Relaxed structures from a DFT study of a C dangling bond (backed by three C, a C on a Si site of the top layer) near the interface of SiO2 on the polar faces of 4H-SiC (model 4)

They can include metastable forms and reference structures, such as a clean host or a free molecule. Learned potentials proposed many of the starting structures, and made any amorphous part.

A reaction's end (C92ClH7O62Si118), relaxed in r2SCAN:
280
Lattice="11.0972 0 0 -0.4268 11.089 0 -0.2095 -0.4619 25.8273" pbc="T T T"
C 8.888 4.114 0.648
C 10.215 9.21 0.552
C 1.648 0.388 0.707
C 9.74 1.118 0.716
C 6.716 1.913 0.686
C 0.766 3.324 0.708
C 7.179 9.96 0.686
C 4.183 10.66 0.739
C 3.771 2.569 0.826
C 5.923 4.712 0.809
C 2.948 5.529 0.775
C -0.042 6.274 0.758
C 8.047 7.028 0.79
C 5.073 7.731 0.823
C 2.184 8.555 0.761
Si 6.317 0.148 1.255
Si 0.354 1.603 1.34
Si 8.453 2.366 1.298
Si 10.597 4.563 1.339
Si 1.681 6.782 1.3
Si 9.771 7.515 1.306
Si 0.806 9.742 1.306
Si 8.922 10.454 1.257
Si 3.351 0.836 1.372
Si 2.482 3.812 1.352
Si 7.63 5.299 1.371
Si 4.646 6.002 1.36
Si 6.772 8.234 1.381
Si 5.447 3.052 1.513
Si 3.843 8.966 1.511
C 6.35 0.124 3.194
C 0.364 1.594 3.23
C 8.472 2.344 3.211
C 10.604 4.553 3.233
C 1.663 6.786 3.216
C 9.766 7.52 3.215
C 0.796 9.721 3.211
C 8.913 10.457 3.181
C 3.356 0.842 3.262
C 5.478 3.055 3.347
C 2.491 3.808 3.252
C 7.626 5.29 3.261
C 4.657 6.013 3.262
C 6.777 8.252 3.265
C 3.81 8.982 3.345
Si 9.751 1.1 3.838
Si -0.052 6.287 3.844
Si 10.185 9.234 3.846
Si 7.203 9.982 3.845
Si 1.643 0.358 3.862
Si 6.78 1.829 3.883
Si 3.76 2.569 3.907
Si 0.784 3.32 3.865
Si 8.905 4.057 3.87
Si 5.926 4.794 3.908
Si 2.932 5.538 3.861
Si 8.063 7.021 3.87
Si 5.086 7.738 3.912
Si 2.076 8.494 3.879
Si 4.229 10.722 3.891
C 9.75 1.099 5.739
C 2.928 5.538 5.748
C -0.059 6.279 5.738
C 10.181 9.238 5.739
C 7.199 9.981 5.744
C 1.643 0.361 5.751
C 6.778 1.833 5.772
C 3.774 2.573 5.78
C 0.784 3.316 5.751
C 8.904 4.052 5.759
C 5.924 4.795 5.782
C 8.054 7.016 5.759
C 5.073 7.75 5.784
C 2.07 8.497 5.761
C 4.221 10.72 5.773
Si 8.053 0.606 6.4
Si 5.069 1.347 6.409
Si 2.063 2.09 6.391
Si 10.18 2.82 6.393
Si 7.203 3.559 6.407
Si 4.208 4.304 6.387
Si 1.218 5.043 6.372
Si 9.332 5.779 6.382
Si 6.347 6.519 6.406
Si 3.356 7.261 6.389
Si 0.361 8.005 6.381
Si 8.474 8.746 6.38
Si 5.498 9.483 6.402
Si 2.506 10.224 6.388
Si 10.604 10.963 6.378
C -0.066 -0.119 8.273
C 8.048 0.607 8.3
C 5.068 1.343 8.304
C 2.066 2.099 8.277
C 10.179 2.818 8.299
C 7.202 3.56 8.305
C 4.211 4.299 8.268
C 1.217 5.042 8.259
C 9.324 5.778 8.275
C 6.332 6.519 8.29
C 3.353 7.259 8.277
C 0.358 8.006 8.275
C 8.467 8.745 8.276
C 5.494 9.483 8.303
C 2.505 10.226 8.28
Si 1.647 0.376 8.888
Si 9.747 1.093 8.936
Si 6.773 1.838 8.94
Si 3.78 2.579 8.893
Si 0.787 3.331 8.914
Si 8.911 4.057 8.932
Si 5.911 4.789 8.909
Si 2.928 5.524 8.881
Si -0.063 6.268 8.883
Si 8.037 7.013 8.891
Si 5.056 7.758 8.917
Si 2.075 8.495 8.89
Si 10.173 9.249 8.892
Si 7.201 9.977 8.936
Si 4.209 10.706 8.935
C 1.649 0.388 10.758
C 9.736 1.09 10.843
C 6.77 1.841 10.84
C 3.781 2.572 10.767
C 0.784 3.338 10.814
C 8.913 4.062 10.836
C 5.902 4.783 10.794
C 2.931 5.508 10.75
C -0.059 6.267 10.756
C 8.028 7.012 10.76
C 5.05 7.76 10.812
C 2.072 8.49 10.766
C 10.175 9.254 10.77
C 7.198 9.98 10.841
C 4.205 10.7 10.842
Si 9.754 7.51 11.328
Si 3.354 0.871 11.42
Si 0.354 1.604 11.411
Si 5.462 3.058 11.438
Si 2.514 3.784 11.416
Si 7.605 5.286 11.415
Si 4.617 6.024 11.399
Si 1.658 6.744 11.355
Si 6.767 8.252 11.433
Si 0.801 9.75 11.355
Si 6.342 0.119 11.488
Si 8.474 2.344 11.492
Si 10.617 4.582 11.492
Si 3.751 8.969 11.475
Si 8.904 10.443 11.516
C 9.747 7.508 13.145
C 1.693 6.688 13.198
C 0.841 9.797 13.197
C 3.386 1.02 13.338
C 0.331 1.609 13.266
C 2.626 3.657 13.334
C 7.565 5.274 13.297
C 4.596 6.03 13.271
C 6.773 8.248 13.326
C 6.337 0.123 13.396
C 8.45 2.36 13.415
C 5.299 3.011 13.361
C 3.727 8.967 13.437
C 10.642 4.608 13.492
C 8.91 10.412 13.541
C 3.767 2.554 13.762
Si 8.095 7.017 13.822
Si 1.641 0.415 13.871
Si 5.813 4.784 13.902
Si 2.932 5.464 13.895
Si -0.003 6.476 13.938
Si 5.082 7.712 13.932
Si 1.897 8.422 13.928
Si 10.343 9.103 13.942
Si 9.758 1.103 14.004
Si 6.724 1.863 14.033
Si 0.831 3.279 13.97
Si 8.859 4.115 14.028
Si 4.178 10.735 13.975
Si 7.131 9.941 14.078
C 0.377 8.013 15.153
O 8.429 6.989 15.433
O 1.424 0.422 15.51
O 5.693 4.937 15.528
O 2.812 5.479 15.527
O 5.364 7.528 15.549
O 10.003 1.192 15.64
Cl 3.779 2.491 15.575
O 0.778 3.027 15.61
O 4.217 10.562 15.607
O 6.944 1.96 15.659
O 8.613 4.364 15.653
O 6.77 9.893 15.712
Si 0.416 1.532 16.177
H 0.382 8.072 16.234
Si 8.461 5.761 16.498
Si 5.624 6.237 16.515
Si 5.432 10.213 16.622
Si 2.909 5.527 17.141
Si 6.732 1.874 17.26
O 7.055 6.052 17.312
O 9.793 5.764 17.401
O 6.137 0.413 17.549
O 1.453 6.135 17.547
O 4.32 6.297 17.48
O 5.659 2.988 17.709
O 0.542 1.461 17.761
O 4.904 9.188 17.785
O 3.211 4.167 17.974
O 8.053 1.936 18.218
Si -0.018 6.233 18.243
O -0.354 7.786 18.589
Si 4.499 3.494 18.713
Si 0.243 0.898 19.24
O 10.501 10.404 19.17
Si 4.589 9.632 19.326
O 3.923 -0.27 19.45
O 3.803 2.281 19.471
O 0.059 5.257 19.554
Si -0.012 8.971 19.636
O 10.134 1.808 19.84
Si 8.511 1.965 19.788
O 5.346 4.387 19.785
O 1.59 9.018 19.771
O 5.956 10.054 20.02
O 1.605 0.975 20.111
Si 3.223 0.981 20.182
O 2.27 6.482 20.238
O 4.044 8.382 20.211
O 7.901 3.379 20.351
Si 2.541 8.034 20.635
O 7.993 0.767 20.768
Si 1.103 5.465 20.756
Si 6.443 3.894 20.886
O 8.242 9.258 20.934
O -0.513 8.506 21.107
Si 7.077 10.354 21.099
O 1.829 4.163 21.397
O 5.823 2.584 21.6
O 8.593 6.745 21.737
O 3.657 1.082 21.753
Si 9.157 8.262 21.803
O 6.577 5.117 21.93
O 0.409 6.183 22.033
O 2.155 8.22 22.215
Si 4.582 2.157 22.52
O 6.564 10.075 22.615
Si 7.517 6.107 22.774
Si 2.458 4.374 22.898
O 3.799 3.509 22.952
Si 1.399 7.027 23.035
O 2.624 5.954 23.305
O 6.653 7.377 23.389
O 9.185 8.571 23.409
Si 6.258 8.945 23.74
O 5.209 1.536 23.89
O 8.274 5.186 23.917
O 7.657 2.557 24.047
O 4.65 9.026 23.951
O 2.977 -0.349 24.139
O 1.011 1.432 24.106
O 10.128 3.241 24.093
O 1.477 3.928 24.078
O -0.015 10.061 24.073
O 0.332 7.468 24.175
Si 10.377 8.681 24.514
Si 8.665 3.728 24.585
Si 1.481 0.002 24.677
Si 0.483 2.844 24.688
Si 6.277 2.276 24.86
Si 3.473 9.621 24.873
O 7.047 9.468 25.059
O 5.743 3.835 25.217
O 2.458 8.325 25.198
H 9.535 0.666 25.443
H 2.776 5.076 25.512
H -0.257 5.795 25.49
H 7.797 6.567 25.528
H 3.628 2.12 25.56
H 4.805 7.275 25.558

A reaction's end (C92ClH8O62Si118, net moment 1 μB), relaxed in HSE06:
281
Lattice="11.0972 0 0 -0.4268 11.089 0 -0.2095 -0.4619 25.8273" pbc="T T T"
C 10.216 9.208 0.564
C 1.646 0.387 0.727
C 9.737 1.118 0.73
C 6.71 1.915 0.698
C 0.764 3.325 0.721
C 8.886 4.115 0.666
C 7.176 9.96 0.685
C 3.77 2.569 0.843
C 5.921 4.71 0.817
C 2.944 5.528 0.79
C -0.043 6.276 0.773
C 8.045 7.027 0.809
C 5.069 7.732 0.84
C 2.185 8.558 0.77
C 4.181 10.659 0.76
Si 6.316 0.148 1.267
Si 8.449 2.367 1.309
Si 1.68 6.786 1.317
Si 9.769 7.516 1.321
Si 0.805 9.74 1.321
Si 8.919 10.453 1.265
Si 3.349 0.836 1.389
Si 0.35 1.603 1.353
Si 2.479 3.812 1.367
Si 10.595 4.565 1.352
Si 7.625 5.3 1.388
Si 4.644 6 1.373
Si 6.769 8.236 1.393
Si 5.445 3.053 1.528
Si 3.841 8.965 1.529
C 6.347 0.124 3.201
C 0.36 1.593 3.24
C 8.467 2.344 3.219
C 10.6 4.553 3.243
C 1.66 6.786 3.227
C 9.762 7.519 3.225
C 0.792 9.719 3.221
C 8.909 10.455 3.187
C 3.352 0.841 3.274
C 2.487 3.807 3.262
C 7.621 5.288 3.273
C 4.653 6.012 3.272
C 6.773 8.253 3.274
C 5.474 3.055 3.36
C 3.806 8.981 3.36
Si 9.746 1.098 3.841
Si -0.056 6.286 3.85
Si 1.638 0.356 3.868
Si 6.777 1.828 3.889
Si 3.756 2.568 3.914
Si 0.779 3.319 3.871
Si 8.9 4.056 3.876
Si 5.922 4.793 3.916
Si 2.929 5.537 3.867
Si 8.059 7.02 3.876
Si 5.083 7.737 3.918
Si 2.072 8.493 3.887
Si 10.18 9.234 3.852
Si 7.199 9.981 3.85
Si 4.227 10.722 3.898
C 9.744 1.097 5.739
C -0.064 6.277 5.74
C 10.176 9.237 5.742
C 7.194 9.979 5.747
C 1.639 0.358 5.754
C 6.773 1.831 5.775
C 3.769 2.571 5.784
C 0.779 3.314 5.753
C 8.899 4.05 5.762
C 5.92 4.793 5.787
C 2.924 5.536 5.751
C 8.049 7.013 5.761
C 5.069 7.747 5.788
C 2.065 8.495 5.766
C 4.217 10.718 5.777
Si 8.048 0.603 6.399
Si 5.063 1.345 6.41
Si 2.058 2.088 6.39
Si 10.174 2.817 6.392
Si 7.198 3.557 6.407
Si 4.203 4.301 6.388
Si 1.213 5.041 6.37
Si 9.327 5.777 6.381
Si 6.342 6.517 6.406
Si 3.351 7.259 6.388
Si 0.356 8.002 6.38
Si 8.468 8.744 6.379
Si 5.493 9.481 6.403
Si 2.501 10.222 6.388
Si 10.598 10.961 6.377
C 11.024 -0.122 8.267
C 8.04 0.604 8.294
C 5.061 1.34 8.301
C 2.06 2.096 8.272
C 10.171 2.815 8.293
C 7.196 3.557 8.302
C 4.205 4.294 8.265
C 1.212 5.039 8.253
C 9.319 5.774 8.271
C 6.326 6.515 8.287
C 3.349 7.255 8.271
C 0.352 8.002 8.27
C 8.46 8.742 8.27
C 5.487 9.48 8.301
C 2.5 10.222 8.277
Si 1.642 0.374 8.878
Si 9.739 1.09 8.926
Si 6.765 1.835 8.932
Si 3.773 2.574 8.888
Si 0.78 3.328 8.904
Si 8.905 4.054 8.925
Si 5.904 4.785 8.903
Si 2.923 5.52 8.871
Si -0.067 6.263 8.875
Si 8.031 7.009 8.881
Si 5.049 7.754 8.911
Si 2.07 8.49 8.88
Si 10.166 9.245 8.879
Si 7.195 9.974 8.927
Si 4.202 10.704 8.931
C 1.642 0.385 10.745
C 2.926 5.504 10.736
C -0.063 6.261 10.745
C 8.021 7.006 10.748
C 9.724 1.087 10.829
C 6.761 1.837 10.828
C 3.773 2.566 10.76
C 0.774 3.335 10.797
C 8.906 4.059 10.827
C 5.894 4.779 10.786
C 5.043 7.755 10.804
C 2.069 8.482 10.753
C 10.167 9.249 10.752
C 7.192 9.977 10.828
C 4.198 10.697 10.84
Si 1.655 6.736 11.343
Si 9.748 7.505 11.306
Si 0.794 9.742 11.327
Si 3.342 0.866 11.42
Si 0.344 1.601 11.386
Si 5.454 3.054 11.431
Si 2.502 3.782 11.4
Si 7.597 5.281 11.405
Si 4.609 6.018 11.387
Si 6.762 8.248 11.414
Si 6.338 0.116 11.473
Si 8.461 2.344 11.476
Si 10.611 4.577 11.482
Si 3.744 8.964 11.464
Si 8.9 10.439 11.499
C 9.742 7.502 13.119
C 0.314 1.605 13.235
C 1.696 6.671 13.186
C 0.838 9.784 13.158
C 2.636 3.631 13.325
C 7.553 5.267 13.287
C 4.587 6.022 13.259
C 6.77 8.244 13.302
C 6.336 0.121 13.381
C 3.377 1.042 13.371
C 8.427 2.363 13.394
C 5.259 2.997 13.369
C 3.718 8.964 13.428
C 10.644 4.602 13.477
C 8.909 10.405 13.511
C 3.757 2.561 13.586
Si 1.608 0.402 13.839
Si 8.091 7.011 13.797
Si 0.837 3.26 13.947
Si 5.795 4.769 13.891
Si 2.93 5.436 13.887
Si -0.008 6.471 13.91
Si 5.081 7.705 13.904
Si 1.887 8.412 13.896
Si 10.342 9.098 13.908
Si 4.178 10.735 13.938
Si 9.736 1.106 13.964
Si 6.701 1.869 14.019
Si 8.857 4.114 14.01
Si 7.135 9.935 14.045
C 0.371 8.011 15.117
O 8.442 6.993 15.404
O 1.27 0.319 15.454
O 5.661 4.923 15.517
O 2.825 5.407 15.522
O 5.386 7.529 15.514
O 9.935 1.222 15.596
O 6.9 1.975 15.648
O 0.779 2.977 15.576
O 8.626 4.375 15.636
O 4.25 10.562 15.593
O 6.79 9.885 15.685
Si 0.355 1.498 16.141
H 0.374 8.08 16.197
H 3.764 0.651 16.296
Si 8.474 5.773 16.473
Si 5.628 6.239 16.481
Si 5.485 10.208 16.616
Cl 3.325 1.822 16.655
Si 2.928 5.537 17.131
Si 6.764 1.89 17.26
O 7.06 6.06 17.27
O 9.8 5.794 17.385
O 4.321 6.344 17.435
O 6.174 0.419 17.523
O 1.465 6.135 17.524
O 0.415 1.43 17.725
O 5.742 3.03 17.745
O 4.92 9.212 17.78
O 3.27 4.221 18.01
O 8.082 1.92 18.224
Si -0.003 6.249 18.224
O -0.319 7.804 18.574
Si 4.557 3.524 18.729
Si 0.239 0.906 19.229
O 10.51 10.411 19.199
Si 4.599 9.657 19.323
O 3.955 -0.225 19.436
O 0.069 5.28 19.538
O 3.878 2.357 19.571
Si -0.004 8.977 19.642
Si 8.523 1.959 19.8
O 5.404 4.432 19.789
O 1.594 9.043 19.793
O 10.145 1.804 19.874
O 1.638 1.028 20.032
O 5.971 10.049 20.02
Si 3.251 1.026 20.172
O 2.269 6.503 20.236
O 4.038 8.412 20.201
O 7.916 3.371 20.362
Si 2.545 8.051 20.641
Si 1.104 5.484 20.748
O 7.993 0.764 20.776
Si 6.468 3.906 20.899
O 8.245 9.264 20.954
O 10.577 8.496 21.098
Si 7.078 10.354 21.111
O 1.814 4.18 21.393
O 5.833 2.607 21.616
O 3.658 1.089 21.756
O 8.597 6.753 21.762
Si 9.161 8.266 21.815
O 6.602 5.118 21.951
O 0.407 6.197 22.023
O 2.164 8.217 22.221
Si 4.582 2.174 22.516
O 6.551 10.066 22.621
Si 7.525 6.114 22.798
O 3.789 3.521 22.933
Si 2.443 4.374 22.892
Si 1.395 7.028 23.03
O 2.605 5.949 23.31
O 6.655 7.381 23.407
O 9.199 8.58 23.417
Si 6.252 8.945 23.754
O 5.202 1.566 23.894
O 8.275 5.195 23.944
O 4.647 9.026 23.977
O 0.992 1.423 24.13
O 7.655 2.566 24.072
O 10.124 3.248 24.115
O 1.478 3.909 24.075
O -0.006 10.056 24.093
O 2.977 -0.348 24.167
O 0.337 7.467 24.175
Si 10.386 8.679 24.525
Si 8.663 3.734 24.606
Si 1.48 0.001 24.7
Si 0.478 2.841 24.701
Si 6.27 2.287 24.874
Si 3.469 9.619 24.898
O 7.036 9.466 25.074
O 5.742 3.84 25.245
O 2.454 8.329 25.229
H 9.534 0.669 25.459
H 2.767 5.074 25.527
H -0.255 5.802 25.507
H 7.796 6.56 25.547
H 3.63 2.116 25.578
H 4.799 7.279 25.576

A reaction's end (C92ClH8O62Si118, net moment 1 μB), relaxed in HSE06:
281
Lattice="11.0972 0 0 -0.4268 11.089 0 -0.2095 -0.4619 25.8273" pbc="T T T"
C 10.215 9.215 0.565
C 1.645 0.395 0.728
C 9.737 1.127 0.732
C 6.711 1.923 0.7
C 0.763 3.333 0.724
C 8.885 4.125 0.664
C 7.176 9.966 0.684
C 3.77 2.577 0.845
C 5.922 4.718 0.819
C 2.945 5.537 0.792
C -0.042 6.285 0.776
C 8.046 7.035 0.809
C 5.07 7.74 0.842
C 2.186 8.566 0.773
C 4.181 10.668 0.76
Si 6.317 0.155 1.267
Si 8.45 2.376 1.31
Si 1.681 6.794 1.319
Si 9.77 7.524 1.323
Si 0.805 9.748 1.323
Si 8.919 10.46 1.266
Si 3.349 0.844 1.391
Si 0.35 1.611 1.356
Si 2.479 3.82 1.369
Si 10.595 4.573 1.354
Si 7.626 5.308 1.39
Si 4.645 6.008 1.375
Si 6.77 8.243 1.396
Si 5.445 3.06 1.53
Si 3.842 8.974 1.531
C 6.35 0.132 3.203
C 0.363 1.602 3.243
C 8.47 2.353 3.22
C 10.602 4.561 3.245
C 1.663 6.795 3.23
C 9.764 7.528 3.228
C 0.794 9.728 3.224
C 8.911 10.464 3.188
C 3.354 0.849 3.276
C 2.49 3.816 3.265
C 7.624 5.297 3.275
C 4.656 6.02 3.274
C 6.775 8.261 3.276
C 5.477 3.063 3.362
C 3.809 8.989 3.361
Si 9.749 1.107 3.844
Si 1.641 0.365 3.871
Si 6.78 1.836 3.891
Si 3.758 2.576 3.917
Si 0.782 3.328 3.874
Si 8.903 4.065 3.879
Si 5.925 4.801 3.918
Si 2.931 5.546 3.87
Si -0.053 6.295 3.853
Si 8.061 7.029 3.879
Si 5.085 7.745 3.921
Si 2.075 8.502 3.89
Si 10.183 9.243 3.855
Si 7.202 9.99 3.853
Si 4.229 10.73 3.9
C 9.748 1.107 5.742
C -0.06 6.287 5.744
C 10.18 9.246 5.745
C 7.198 9.989 5.749
C 1.643 0.368 5.757
C 6.778 1.84 5.777
C 3.773 2.58 5.787
C 0.783 3.324 5.756
C 8.903 4.058 5.765
C 5.924 4.802 5.789
C 2.928 5.546 5.754
C 8.053 7.023 5.765
C 5.073 7.757 5.791
C 2.069 8.505 5.769
C 4.222 10.727 5.779
Si 8.053 0.613 6.404
Si 5.069 1.355 6.413
Si 2.063 2.098 6.393
Si 10.179 2.826 6.396
Si 7.203 3.566 6.41
Si 4.208 4.311 6.39
Si 1.217 5.05 6.374
Si 9.331 5.786 6.384
Si 6.346 6.526 6.409
Si 3.355 7.269 6.392
Si 0.36 8.012 6.384
Si 8.473 8.754 6.383
Si 5.498 9.49 6.405
Si 2.506 10.232 6.391
Si 10.603 10.971 6.38
C -0.066 -0.111 8.271
C 8.048 0.614 8.299
C 5.069 1.35 8.305
C 2.066 2.106 8.276
C 10.179 2.825 8.298
C 7.203 3.566 8.305
C 4.211 4.305 8.268
C 1.217 5.048 8.257
C 9.324 5.784 8.273
C 6.331 6.525 8.29
C 3.353 7.266 8.276
C 0.357 8.013 8.274
C 8.467 8.753 8.274
C 5.494 9.49 8.303
C 2.506 10.233 8.279
Si 1.648 0.384 8.883
Si 9.746 1.1 8.933
Si 6.773 1.845 8.938
Si 3.78 2.586 8.889
Si 0.787 3.338 8.911
Si 8.912 4.063 8.928
Si 5.911 4.795 8.906
Si 2.929 5.53 8.876
Si -0.062 6.274 8.877
Si 8.036 7.02 8.884
Si 5.055 7.765 8.914
Si 2.075 8.502 8.885
Si 10.173 9.257 8.886
Si 7.201 9.984 8.933
Si 4.21 10.713 8.933
C 2.932 5.514 10.742
C -0.058 6.273 10.746
C 1.651 0.396 10.75
C 9.736 1.096 10.837
C 6.771 1.848 10.834
C 3.782 2.579 10.759
C 0.785 3.345 10.807
C 8.915 4.068 10.83
C 5.902 4.789 10.788
C 8.027 7.018 10.75
C 5.049 7.767 10.806
C 2.073 8.497 10.758
C 10.175 9.262 10.76
C 7.199 9.987 10.834
C 4.206 10.706 10.838
Si 1.659 6.75 11.342
Si 9.754 7.517 11.309
Si 0.801 9.757 11.342
Si 3.356 0.878 11.412
Si 0.355 1.61 11.399
Si 5.462 3.063 11.431
Si 2.515 3.789 11.408
Si 7.606 5.293 11.404
Si 4.617 6.03 11.388
Si 6.767 8.259 11.422
Si 6.344 0.126 11.48
Si 8.475 2.352 11.484
Si 10.618 4.589 11.484
Si 3.75 8.976 11.469
Si 8.905 10.449 11.509
C 9.746 7.515 13.121
C 1.696 6.691 13.181
C 0.843 9.806 13.181
C 3.391 1.034 13.326
C 0.332 1.616 13.252
C 5.293 3.015 13.349
C 2.634 3.656 13.321
C 7.566 5.28 13.282
C 4.596 6.036 13.258
C 6.774 8.254 13.311
C 6.341 0.13 13.384
C 8.452 2.368 13.404
C 3.722 8.974 13.429
C 10.646 4.618 13.476
C 8.913 10.414 13.525
C 3.77 2.561 13.747
Si 8.097 7.022 13.801
Si 1.644 0.425 13.852
Si 5.814 4.79 13.883
Si 2.933 5.467 13.879
Si -0.004 6.484 13.909
Si 5.082 7.719 13.914
Si 1.893 8.426 13.907
Si 10.345 9.107 13.916
Si 9.761 1.108 13.985
Si 6.724 1.871 14.021
Si 0.834 3.284 13.952
Si 8.864 4.125 14.011
Si 4.181 10.743 13.961
Si 7.133 9.946 14.062
C 0.369 8.013 15.12
O 8.442 6.999 15.408
O 1.426 0.433 15.489
Cl 3.78 2.498 15.54
O 5.698 4.947 15.506
O 2.812 5.482 15.509
O 5.369 7.536 15.528
O 10.007 1.191 15.618
O 6.95 1.967 15.645
O 0.775 3.029 15.589
O 8.628 4.383 15.634
O 4.233 10.571 15.591
O 6.775 9.893 15.694
Si 0.415 1.535 16.154
H 0.371 8.068 16.2
Si 8.472 5.777 16.476
Si 5.631 6.245 16.489
Si 5.443 10.216 16.607
H 2.135 9.41 17.017
Si 2.919 5.53 17.12
Si 6.74 1.874 17.245
O 7.063 6.067 17.281
O 9.799 5.787 17.388
O 6.16 0.41 17.532
O 1.462 6.126 17.536
O 4.327 6.304 17.451
O 0.533 1.46 17.739
O 5.655 2.976 17.688
O 4.912 9.205 17.78
O 3.233 4.174 17.953
O 8.048 1.944 18.217
Si -0.008 6.242 18.229
O -0.327 7.797 18.573
Si 4.513 3.497 18.697
Si 0.248 0.901 19.221
O 10.512 10.408 19.159
Si 4.59 9.641 19.321
O 3.933 -0.256 19.456
O 3.808 2.295 19.463
O 0.058 5.276 19.545
Si -0.009 8.977 19.63
O 10.133 1.799 19.826
Si 8.511 1.961 19.783
O 5.372 4.384 19.761
O 1.587 9.032 19.794
O 5.953 10.049 20.028
O 1.611 0.992 20.086
Si 3.228 0.999 20.175
O 2.263 6.492 20.242
O 4.036 8.389 20.198
O 7.91 3.375 20.352
Si 2.54 8.041 20.64
O 7.987 0.767 20.763
Si 1.092 5.481 20.754
Si 6.455 3.904 20.877
O 8.235 9.269 20.951
O 10.568 8.51 21.09
Si 7.069 10.359 21.108
O 1.802 4.176 21.402
O 5.827 2.606 21.601
O 3.658 1.112 21.747
O 8.591 6.76 21.754
Si 9.155 8.273 21.81
O 6.587 5.132 21.912
O 0.397 6.2 22.026
O 2.16 8.217 22.22
Si 4.583 2.186 22.515
O 6.551 10.078 22.623
Si 7.51 6.117 22.778
O 3.797 3.539 22.927
Si 2.443 4.378 22.895
Si 1.389 7.032 23.03
O 2.598 5.953 23.312
O 6.644 7.386 23.392
O 9.197 8.583 23.414
Si 6.249 8.951 23.75
O 5.202 1.577 23.892
O 8.252 5.194 23.926
O 4.643 9.036 23.976
O 0.977 1.426 24.132
O 7.657 2.567 24.073
O 10.126 3.27 24.114
O 1.491 3.904 24.084
O -0.006 10.059 24.094
O 2.974 -0.338 24.168
O 0.334 7.472 24.178
Si 10.382 8.684 24.525
Si 8.658 3.744 24.602
Si 1.476 0.007 24.701
Si 0.475 2.848 24.704
Si 6.271 2.294 24.876
Si 3.467 9.629 24.898
O 7.035 9.461 25.073
O 5.745 3.847 25.247
O 2.452 8.339 25.23
H 9.536 0.677 25.46
H 2.767 5.083 25.53
H -0.254 5.811 25.51
H 7.797 6.567 25.547
H 3.63 2.124 25.58
H 4.8 7.288 25.577
